Relaxed point defects in SeY2O2 (P-3m1)

Each is one defect in a periodic cell, named by the atoms that it adds and removes. Nearby atoms may have rearranged, and its site needn't be the most stable one. Unless it was free, the lattice is the bulk crystal's, which may come from another functional.

As in place of one Se atom (AsO20Se9Y20, charge +1, atomic moments summing to 1.2 μB), loosely relaxed in r2SCAN:
50
Lattice="-5.7487 -3.319 -6.8039 -5.7487 -3.319 6.8039 -7.665 6.6381 0" pbc="T T T"
Y -9.57 -1.11 -4.81
Y -5.742 -1.086 -4.748
Y -11.469 2.199 -4.744
O -7.653 -2.209 -4.225
O -13.4 1.113 -4.227
O -9.564 1.09 -4.24
O -11.501 4.417 -4.233
O -7.659 2.199 -2.569
O -13.415 -1.119 -2.544
O -9.582 -1.12 -2.539
O -5.739 -1.095 -2.508
O -15.324 2.206 -2.529
O -11.479 2.205 -2.506
Y -11.499 -2.224 -1.996
Y -7.665 -2.214 -1.958
Y -17.239 1.104 -2.049
Y -13.41 1.095 -1.961
Y -9.566 1.092 -1.968
Y -5.744 1.122 -1.977
Y -11.484 4.43 -1.965
Se -13.377 -3.388 -0.008
Se -9.624 -3.387 -0.008
Se -15.394 -0.018 -0.006
Se -11.504 -0.011 -0.007
Se -7.652 0.007 -0.005
Se -3.76 0.014 -0.006
Se -13.412 3.315 -0.006
Se -9.53 3.382 -0.006
Se -5.78 3.38 -0.005
Y -5.745 -1.1 1.949
Y -11.49 2.208 1.947
Y -13.411 -1.127 1.965
Y -9.59 -1.096 1.956
Y -15.337 2.204 1.954
Y -7.655 2.219 1.985
Y -9.581 5.529 2.037
O -7.677 -2.209 2.494
O -3.831 -2.211 2.517
O -13.417 1.09 2.496
O -9.572 1.116 2.527
O -5.739 1.114 2.532
O -11.496 -2.204 2.557
O -9.591 -1.094 4.228
O -5.755 -1.118 4.216
O -15.319 2.215 4.221
O -11.502 2.204 4.213
Y -7.686 -2.204 4.732
Y -13.412 1.081 4.736
Y -9.585 1.106 4.799
As -13.412 3.315 6.799

As in place of one Se atom (AsO20Se9Y20, charge +3), loosely relaxed in r2SCAN:
50
Lattice="-5.7487 -3.319 -6.8039 -5.7487 -3.319 6.8039 -7.665 6.6381 0" pbc="T T T"
Y -9.557 -1.109 -4.699
Y -11.428 2.147 -4.718
Y -5.713 -1.059 -4.543
O -13.381 1.138 -4.207
O -9.524 1.072 -4.214
O -11.541 4.343 -4.249
O -7.646 -2.184 -4.04
O -13.425 -1.167 -2.536
O -9.6 -1.12 -2.457
O -11.447 2.169 -2.488
O -7.672 2.252 -2.542
O -5.647 -1.025 -2.358
O -15.346 2.161 -2.415
Y -9.617 -5.521 -2.029
Y -11.495 -2.236 -2.023
Y -5.77 1.209 -1.967
Y -11.446 4.379 -1.967
Y -13.391 1.068 -1.921
Y -9.56 1.097 -1.918
Y -7.671 -2.213 -1.836
Se -13.26 -3.661 0.003
Se -9.711 -3.468 0.014
Se -15.384 -0.096 -0.001
Se -11.538 -0.044 -0.005
Se -7.615 0.047 0.007
Se -3.425 0.043 0.005
As -0.922 0.608 0.02
Se -13.37 3.328 -0.005
Se -9.497 3.44 0.023
Se -5.725 3.38 0.008
Y -5.739 -1.104 1.921
Y -9.658 -1.05 1.867
Y -15.35 2.154 1.872
Y -11.514 2.241 1.941
Y -13.412 -1.088 2.01
Y -7.65 2.228 1.979
Y -9.561 5.503 2.21
O -7.72 -2.208 2.28
O -3.823 -2.176 2.545
O -13.422 1.09 2.496
O -5.702 1.102 2.509
O -9.619 1.168 2.498
O -11.534 -2.186 2.579
O -7.68 -4.416 4.137
O -5.811 -1.134 4.143
O -9.637 -1.038 4.153
O -11.584 2.255 4.255
Y -7.784 -2.179 4.406
Y -13.453 1.098 4.731
Y -9.651 1.139 4.742

As in place of one Se atom (AsO20Se9Y20, atomic moments summing to 0.6 μB), loosely relaxed in r2SCAN:
50
Lattice="-5.7487 -3.319 -6.8039 -5.7487 -3.319 6.8039 -7.665 6.6381 0" pbc="T T T"
Y -9.584 -1.102 -4.825
Y -5.773 -1.11 -4.8
Y -11.502 2.211 -4.827
O -3.835 -2.207 -4.252
O -9.569 1.102 -4.255
O -7.687 -2.2 -4.225
O -13.414 1.099 -4.242
O -13.408 -1.115 -2.552
O -7.659 2.202 -2.563
O -9.593 -1.104 -2.543
O -5.756 -1.115 -2.535
O -15.324 2.212 -2.542
O -11.495 2.213 -2.542
Y -11.498 -2.22 -1.989
Y -7.677 -2.215 -1.966
Y -17.241 1.083 -2.018
Y -13.41 1.1 -1.977
Y -9.576 1.11 -1.99
Y -5.743 1.104 -1.982
Y -11.491 4.427 -1.987
Se -9.619 -3.378 -0.004
Se -13.413 -3.318 -0.003
Se -15.346 -0.007 -0.009
Se -11.485 -0.001 -0.006
Se -7.667 -0.004 -0.006
Se -3.811 0.004 -0.003
Se -13.412 3.315 -0.006
Se -5.743 3.313 -0.009
Se -9.536 3.373 -0.008
Y -13.411 -1.11 1.97
Y -9.578 -1.115 1.978
Y -5.745 -1.105 1.966
Y -1.915 -1.088 2.006
Y -15.329 2.207 1.975
Y -11.478 2.21 1.955
Y -7.657 2.215 1.978
O -7.66 -2.218 2.53
O -13.4 1.11 2.523
O -9.562 1.099 2.531
O -5.747 1.11 2.54
O -11.496 4.42 2.531
O -11.496 -2.207 2.55
O -9.586 -1.106 4.243
O -5.742 -1.103 4.231
O -15.321 2.202 4.24
O -11.468 2.195 4.214
Y -7.654 -2.216 4.815
Y -13.383 1.105 4.788
Y -9.571 1.097 4.813
As -13.413 3.315 6.799
